Relaxed structures from a DFT study of these cases:
- Br in place of one Si atom in the top plane of the Si-terminated NiSi2(111) surface
- Br in place of one Si atom 1.4 Å below the Si-terminated NiSi2(111) surface
- Br in place of one Si atom 3.0 Å below the Si-terminated NiSi2(111) surface
- Br in place of one Si atom 4.6 Å below the Si-terminated NiSi2(111) surface

They can include metastable forms, forms that only their symmetry keeps from distorting, and reference structures, such as a clean host or a free molecule. Many lattices were held, and may come from another functional. Learned potentials proposed many of the starting structures, and made any amorphous part.

A slab (1 Br, 16 Ni and 31 Si atoms), relaxed in rev-vdW-DF2 with the first 16 atoms held:
48
Lattice="7.6835 0 0 -3.8417 6.6541 0 0 0 24.5" pbc="T T F"
Si 0 2.218 5.5
Si 3.842 2.218 5.5
Si -1.921 5.545 5.5
Si 1.921 5.545 5.5
Ni 1.921 1.109 6.284
Ni 5.763 1.109 6.284
Ni 0 4.436 6.284
Ni 3.842 4.436 6.284
Si 0 0 7.068
Si 3.842 0 7.068
Si -1.921 3.327 7.068
Si 1.921 3.327 7.068
Si 1.921 1.109 8.637
Si 5.763 1.109 8.637
Si 0 4.436 8.637
Si 3.842 4.436 8.637
Ni 0 0.004 9.431
Ni 3.842 0.005 9.399
Ni 1.932 3.323 9.424
Ni 5.752 3.323 9.424
Si 0 2.23 10.23
Si -1.912 5.547 10.225
Si 1.913 5.547 10.225
Si 3.842 2.205 10.263
Si 0 0.021 11.797
Si 1.933 3.328 11.797
Si 5.751 3.328 11.797
Si 0 6.652 11.767
Ni 3.842 2.185 12.637
Ni 0 2.259 12.556
Ni -1.907 5.553 12.553
Ni 1.907 5.552 12.553
Si 3.842 4.45 13.326
Si 1.885 1.096 13.423
Si 5.799 1.096 13.423
Si 0 4.466 13.42
Si 0.001 2.289 14.92
Si 3.843 2.142 15.027
Si -1.938 5.535 14.964
Si 1.94 5.536 14.964
Ni 3.843 4.357 15.557
Ni 1.861 1.101 15.725
Ni 5.824 1.101 15.724
Ni 0.001 4.455 15.718
Si -1.939 3.368 16.428
Si 1.942 3.368 16.427
Si 0.001 6.646 16.454
Br 0.001 0.521 17.436

A slab (1 Br, 16 Ni and 31 Si atoms), relaxed in rev-vdW-DF2 with the first 16 atoms held:
48
Lattice="7.6835 0 0 -3.8417 6.6541 0 0 0 24.5" pbc="T T F"
Si 0 2.218 5.5
Si 3.842 2.218 5.5
Si -1.921 5.545 5.5
Si 1.921 5.545 5.5
Ni 1.921 1.109 6.284
Ni 5.763 1.109 6.284
Ni 0 4.436 6.284
Ni 3.842 4.436 6.284
Si 0 0 7.068
Si 3.842 0 7.068
Si -1.921 3.327 7.068
Si 1.921 3.327 7.068
Si 1.921 1.109 8.637
Si 5.763 1.109 8.637
Si 0 4.436 8.637
Si 3.842 4.436 8.637
Ni 3.844 0.012 9.422
Ni 1.926 3.324 9.399
Ni 5.753 3.32 9.424
Ni -3.838 6.652 9.432
Si 0.005 2.226 10.225
Si -1.91 5.539 10.23
Si 1.917 5.537 10.225
Si 3.831 2.225 10.265
Si 3.847 0.012 11.796
Si 1.92 3.329 11.767
Si 5.757 3.319 11.798
Si -3.825 6.645 11.798
Ni 0.014 2.229 12.552
Ni 3.813 2.237 12.64
Ni -1.885 5.527 12.556
Ni 1.917 5.53 12.552
Si 5.775 1.103 13.326
Si 1.892 1.087 13.423
Si 0.025 4.422 13.422
Si 3.848 4.477 13.423
Si -1.859 5.51 14.92
Si -0.019 2.209 14.962
Si 3.774 2.256 15.031
Si 1.92 5.567 14.963
Ni 5.695 1.15 15.557
Ni 1.881 1.06 15.725
Ni 0.017 4.427 15.721
Ni 3.865 4.492 15.727
Si -1.897 3.292 16.43
Si 0.044 6.652 16.428
Si 1.914 3.332 16.456
Br -3.398 6.397 17.431

A slab (1 Br, 16 Ni and 31 Si atoms), relaxed in rev-vdW-DF2 with the first 16 atoms held:
48
Lattice="7.6835 0 0 -3.8417 6.6541 0 0 0 24.5" pbc="T T F"
Si 0 2.218 5.5
Si 3.842 2.218 5.5
Si -1.921 5.545 5.5
Si 1.921 5.545 5.5
Ni 1.921 1.109 6.284
Ni 5.763 1.109 6.284
Ni 0 4.436 6.284
Ni 3.842 4.436 6.284
Si 0 0 7.068
Si 3.842 0 7.068
Si -1.921 3.327 7.068
Si 1.921 3.327 7.068
Si 1.921 1.109 8.637
Si 5.763 1.109 8.637
Si 0 4.436 8.637
Si 3.842 4.436 8.637
Ni 3.842 0.002 9.418
Ni 1.926 3.326 9.416
Ni 5.757 3.326 9.416
Ni 3.842 6.651 9.434
Si 0 2.224 10.219
Si 3.842 2.217 10.235
Si -1.915 5.541 10.227
Si 1.915 5.541 10.227
Si 3.841 0 11.79
Si -1.922 3.33 11.791
Si 1.921 3.33 11.791
Si 3.842 6.652 11.801
Ni 0 2.231 12.537
Ni 3.841 2.215 12.582
Ni -1.904 5.541 12.558
Ni 1.903 5.541 12.558
Si 1.899 1.101 13.336
Si 5.783 1.101 13.336
Si 3.841 4.468 13.35
Si 0 4.434 13.397
Si 0 2.234 14.978
Si 3.842 2.243 14.984
Si -1.949 5.566 15.026
Si 1.949 5.566 15.027
Ni 1.942 1.15 15.58
Ni 5.741 1.15 15.58
Ni 3.842 4.415 15.606
Ni 0 4.457 15.646
Si 3.842 0.012 16.375
Si -1.927 3.351 16.43
Si 1.927 3.351 16.43
Br 3.842 0.149 18.64

A slab (1 Br, 16 Ni and 31 Si atoms), relaxed in rev-vdW-DF2 with the first 16 atoms held:
48
Lattice="7.6835 0 0 -3.8417 6.6541 0 0 0 24.5" pbc="T T F"
Si 0 2.218 5.5
Si 3.842 2.218 5.5
Si -1.921 5.545 5.5
Si 1.921 5.545 5.5
Ni 1.921 1.109 6.284
Ni 5.763 1.109 6.284
Ni 0 4.436 6.284
Ni 3.842 4.436 6.284
Si 0 0 7.068
Si 3.842 0 7.068
Si -1.921 3.327 7.068
Si 1.921 3.327 7.068
Si 1.921 1.109 8.637
Si 5.763 1.109 8.637
Si 0 4.436 8.637
Si 3.842 4.436 8.637
Ni -1.921 3.327 9.392
Ni 1.92 3.329 9.428
Ni 0.002 6.652 9.428
Ni 3.84 6.653 9.429
Si -0.013 2.226 10.218
Si 3.854 2.225 10.214
Si -1.921 5.53 10.219
Si 1.922 5.545 10.246
Si 5.762 3.327 11.771
Si 1.921 3.353 11.8
Si 0.022 6.64 11.8
Si 3.823 6.643 11.802
Ni -0.037 2.242 12.54
Ni 3.876 2.237 12.531
Ni -1.919 5.502 12.542
Ni 1.925 5.547 12.584
Si 1.918 1.108 13.117
Si 5.76 1.069 13.444
Si 0.041 4.461 13.448
Si 3.807 4.452 13.445
Si -0.034 2.245 14.927
Si 3.864 2.224 14.909
Si -1.917 5.497 14.935
Ni 1.905 1.095 15.308
Ni 5.751 1.209 15.77
Ni -0.026 4.417 15.771
Ni 3.921 4.36 15.769
Si 3.517 0.188 16.583
Si 1.919 2.943 16.587
Si -1.884 3.345 16.581
Br 2.004 5.586 16.561
Si 0.395 0.265 16.742

A slab (1 Br, 16 Ni and 31 Si atoms), relaxed in rev-vdW-DF2 with the first 16 atoms held:
48
Lattice="7.6835 0 0 -3.8417 6.6541 0 0 0 24.5" pbc="T T F"
Si 0 2.218 5.5
Si 3.842 2.218 5.5
Si -1.921 5.545 5.5
Si 1.921 5.545 5.5
Ni 1.921 1.109 6.284
Ni 5.763 1.109 6.284
Ni 0 4.436 6.284
Ni 3.842 4.436 6.284
Si 0 0 7.068
Si 3.842 0 7.068
Si -1.921 3.327 7.068
Si 1.921 3.327 7.068
Si 1.921 1.109 8.637
Si 5.763 1.109 8.637
Si 0 4.436 8.637
Si 3.842 4.436 8.637
Ni 3.845 0.002 9.409
Ni 7.68 0.002 9.409
Ni 1.921 3.325 9.418
Ni 5.763 3.326 9.423
Si -0.005 2.219 10.242
Si 3.846 2.219 10.242
Si -1.921 5.545 10.223
Si 1.921 5.545 10.215
Si 3.855 0.002 11.795
Si 7.671 0.002 11.795
Si -1.921 3.331 11.831
Si 1.921 3.335 11.801
Ni 1.921 5.545 12.507
Ni -1.921 5.558 12.517
Ni -0.003 2.223 12.555
Ni 3.845 2.223 12.555
Si 1.921 1.117 13.34
Si 5.763 1.055 13.428
Si 0.032 4.468 13.378
Si 3.81 4.468 13.379
Si -1.921 5.524 14.903
Si 0.018 2.209 14.966
Si 3.825 2.209 14.966
Ni 1.921 1.068 15.62
Ni -0.03 4.413 15.639
Ni 3.872 4.413 15.64
Ni 5.763 1.16 15.696
Si 0.029 6.62 16.273
Si 3.813 6.62 16.273
Si -1.92 3.342 16.446
Si 1.921 3.386 16.399
Br 1.923 3.016 18.652

A slab (1 Br, 16 Ni and 31 Si atoms), relaxed in rev-vdW-DF2 with the first 16 atoms held:
48
Lattice="7.6835 0 0 -3.8417 6.6541 0 0 0 24.5" pbc="T T F"
Si 0 2.218 5.5
Si 3.842 2.218 5.5
Si -1.921 5.545 5.5
Si 1.921 5.545 5.5
Ni 1.921 1.109 6.284
Ni 5.763 1.109 6.284
Ni 0 4.436 6.284
Ni 3.842 4.436 6.284
Si 0 0 7.068
Si 3.842 0 7.068
Si -1.921 3.327 7.068
Si 1.921 3.327 7.068
Si 1.921 1.109 8.637
Si 5.763 1.109 8.637
Si 0 4.436 8.637
Si 3.842 4.436 8.637
Ni 1.94 3.334 9.399
Ni 5.743 3.332 9.399
Ni 3.844 6.633 9.416
Ni 3.841 0.011 9.45
Si 0 2.215 10.159
Si 3.839 2.214 10.291
Si -1.898 5.549 10.306
Si 1.901 5.551 10.303
Si 1.971 3.32 11.742
Si 5.708 3.313 11.738
Si 3.844 6.611 11.782
Si 3.843 0.06 11.879
Ni 0 2.093 12.4
Ni 1.959 5.608 12.647
Ni 3.84 2.273 12.663
Ni -1.955 5.603 12.653
Si 1.91 1.158 13.472
Si 5.771 1.158 13.468
Si 3.839 4.52 13.464
Br -0.018 3.987 13.739
Si 3.836 2.516 15.044
Si -1.89 5.893 15.197
Si 1.877 5.887 15.186
Ni 1.912 1.495 15.812
Ni 5.752 1.488 15.809
Si -0.011 2.645 15.812
Ni 3.838 4.742 15.785
Ni -0.006 4.905 16.35
Si -0.01 0.27 16.498
Si 3.833 0.472 16.676
Si -2.028 3.7 16.732
Si 2.014 3.704 16.722

A slab (1 Br, 16 Ni and 31 Si atoms), relaxed in rev-vdW-DF2 with the first 16 atoms held:
48
Lattice="7.6835 0 0 -3.8417 6.6541 0 0 0 24.5" pbc="T T F"
Si 0 2.218 5.5
Si 3.842 2.218 5.5
Si -1.921 5.545 5.5
Si 1.921 5.545 5.5
Ni 1.921 1.109 6.284
Ni 5.763 1.109 6.284
Ni 0 4.436 6.284
Ni 3.842 4.436 6.284
Si 0 0 7.068
Si 3.842 0 7.068
Si -1.921 3.327 7.068
Si 1.921 3.327 7.068
Si 1.921 1.109 8.637
Si 5.763 1.109 8.637
Si 0 4.436 8.637
Si 3.842 4.436 8.637
Ni 0 0 9.413
Ni 3.842 0.002 9.428
Ni 1.923 3.326 9.427
Ni 5.761 3.326 9.428
Si 3.842 2.218 10.244
Si 0 2.21 10.26
Si -1.928 5.549 10.26
Si 1.928 5.549 10.26
Si 0 0 11.758
Si 3.842 0.124 11.758
Si 2.027 3.265 11.758
Si 5.655 3.265 11.758
Ni 0 2.101 12.616
Ni -2.022 5.604 12.616
Ni 2.022 5.604 12.616
Ni 3.841 2.218 12.696
Br 0 4.436 13.234
Si 1.919 1.108 13.498
Si 5.764 1.108 13.498
Si 3.842 4.439 13.498
Si 0 2.153 15.132
Si 3.841 2.218 15.067
Si -1.977 5.578 15.132
Si 1.977 5.577 15.132
Ni 1.94 1.12 15.821
Ni 5.743 1.121 15.821
Ni 3.842 4.414 15.821
Ni 0 4.436 15.911
Si -1.909 3.334 16.54
Si 1.909 3.334 16.541
Si 0 6.64 16.54
Si -0.001 0 16.587

A slab (1 Br, 16 Ni and 31 Si atoms), relaxed in rev-vdW-DF2 with the first 16 atoms held:
48
Lattice="7.6835 0 0 -3.8417 6.6541 0 0 0 24.5" pbc="T T F"
Si 0 2.218 5.5
Si 3.842 2.218 5.5
Si -1.921 5.545 5.5
Si 1.921 5.545 5.5
Ni 1.921 1.109 6.284
Ni 5.763 1.109 6.284
Ni 0 4.436 6.284
Ni 3.842 4.436 6.284
Si 0 0 7.068
Si 3.842 0 7.068
Si -1.921 3.327 7.068
Si 1.921 3.327 7.068
Si 1.921 1.109 8.637
Si 5.763 1.109 8.637
Si 0 4.436 8.637
Si 3.842 4.436 8.637
Ni 0 0 9.371
Ni 3.842 0.021 9.417
Ni 1.939 3.316 9.417
Ni 5.744 3.316 9.417
Si 0 2.314 10.201
Si -1.838 5.497 10.201
Si 1.838 5.497 10.201
Si 3.842 2.218 10.283
Si 3.842 0.004 11.822
Si 1.924 3.325 11.822
Si 5.76 3.325 11.822
Br 0 0 11.905
Ni 3.842 2.218 12.654
Ni 0 2.31 12.704
Ni -1.841 5.499 12.704
Ni 1.841 5.499 12.704
Si 0 4.436 13.509
Si 2.007 1.159 13.559
Si 5.677 1.159 13.559
Si 3.842 4.337 13.559
Si 0 2.213 15.078
Si 3.841 2.218 15.108
Si -1.925 5.548 15.078
Si 1.925 5.548 15.078
Ni 1.922 1.11 15.847
Ni 5.761 1.11 15.847
Ni 0 4.436 15.802
Ni 3.841 4.434 15.847
Si 0 0 16.551
Si -1.908 3.335 16.554
Si 1.907 3.335 16.554
Si 0 6.639 16.554
